Relaxed surfaces of ScSe2 (C2/m)

Miller indices refer to the conventional cell with roughly a = 14.4 Å, b = 3.9 Å, c = 5.4 Å, beta = 99.9°. A slab's termination, or an adsorbate's site, needn't be the most stable one. Unless it was free, the lattice is the bulk crystal's, which may come from another functional.

A (20-1) slab (6 Sc and 12 Se atoms), relaxed in r2SCAN:
18
Lattice="3.8911 0 0 1.9455 8.1764 0 0 0 27.3426" pbc="T T F"
Se 3.891 6.979 7.526
Se 1.946 3.904 8.319
Sc 3.891 0.182 8.664
Se 1.946 1.888 9.589
Sc 3.891 5.337 9.608
Se 1.946 6.916 10.766
Se 3.891 4.051 12.036
Se 1.946 1.016 13.053
Sc 1.946 5.638 13.118
Sc 3.891 2.539 14.224
Se 3.891 7.161 14.289
Se 1.946 4.125 15.307
Se 3.891 1.261 16.576
Sc 1.946 2.839 17.735
Se 3.891 6.289 17.754
Sc 1.946 7.995 18.678
Se 3.891 4.272 19.023
Se 1.946 1.197 19.817

A (001) slab (6 Sc and 12 Se atoms), relaxed in r2SCAN:
18
Lattice="3.8911 0 0 1.9455 7.1286 0 0 0 28.4176" pbc="T T F"
Se 1.946 1.04 7.512
Se 1.946 4.636 7.455
Sc 3.891 2.931 8.06
Se 1.946 0.317 9.785
Sc 1.946 5.512 9.931
Se 3.891 3.686 10.512
Se 1.946 5.979 12.674
Se 1.946 2.203 13.098
Sc 3.891 4.112 13.159
Se 1.946 1.379 15.319
Sc 1.946 6.599 15.259
Se 3.891 4.732 15.744
Se 1.946 7.025 17.906
Sc 3.891 5.199 18.487
Se 1.946 3.265 18.633
Sc 3.891 0.652 20.358
Se 1.946 2.543 20.906
Se 3.891 6.076 20.963

A (10-1) slab (10 Sc and 20 Se atoms), relaxed in r2SCAN:
30
Lattice="3.8911 0 0 0 14.3712 0 0 0 27.1908" pbc="T T F"
Se 0 7.393 7.015
Se 0 2.309 8.128
Sc 1.946 8.916 8.319
Se 0 10.715 8.434
Sc 1.946 3.973 8.699
Se 0 5.958 8.926
Se 1.946 14.052 9.943
Sc 0 1.447 10.687
Se 1.946 8.737 10.881
Sc 0 10.661 11.081
Se 1.946 3.376 11.163
Se 1.946 12.47 11.727
Se 0 6.322 12.73
Se 0 1.033 13.378
Sc 1.946 8.119 13.429
Sc 1.946 2.905 13.762
Se 0 9.99 13.813
Se 0 4.701 14.46
Se 1.946 12.925 15.464
Se 1.946 7.648 16.028
Sc 0 0.362 16.11
Se 1.946 2.286 16.31
Sc 0 9.576 16.504
Se 1.946 11.343 17.248
Se 0 5.065 18.265
Sc 1.946 7.05 18.492
Se 0 0.308 18.757
Sc 1.946 2.107 18.872
Se 0 8.714 19.063
Se 0 3.631 20.176

A (100) slab (8 Sc and 16 Se atoms), relaxed in r2SCAN with the first 8 atoms held:
24
Lattice="6.6293 0 0 2.0616 6.3006 0 0 0 28.9572" pbc="T T F"
Se 3.984 2.888 12.424
Se 8.33 6.039 12.424
Sc 1.816 1.316 12.58
Sc 6.161 4.467 12.58
Se 7.066 2.72 14.479
Se 4.782 5.87 14.479
Se 4.402 0.788 15.632
Se 2.118 3.938 15.632
Se 1.809 1.312 7.543
Se 0.078 0.057 8.619
Se 3.543 2.568 8.621
Sc 5.13 1.318 10.495
Sc 2.848 4.466 10.495
Se 7.259 2.947 10.689
Se 5.059 5.983 10.689
Se 0.861 0.624 17.524
Sc 7.315 5.303 17.524
Sc 3.07 2.226 17.557
Se 5.197 3.767 17.85
Se 4.173 0.609 19.438
Se 1.876 3.777 19.438
Sc 6.482 1.993 19.514
Sc 3.91 5.541 19.514
Se 0.861 0.624 21.342
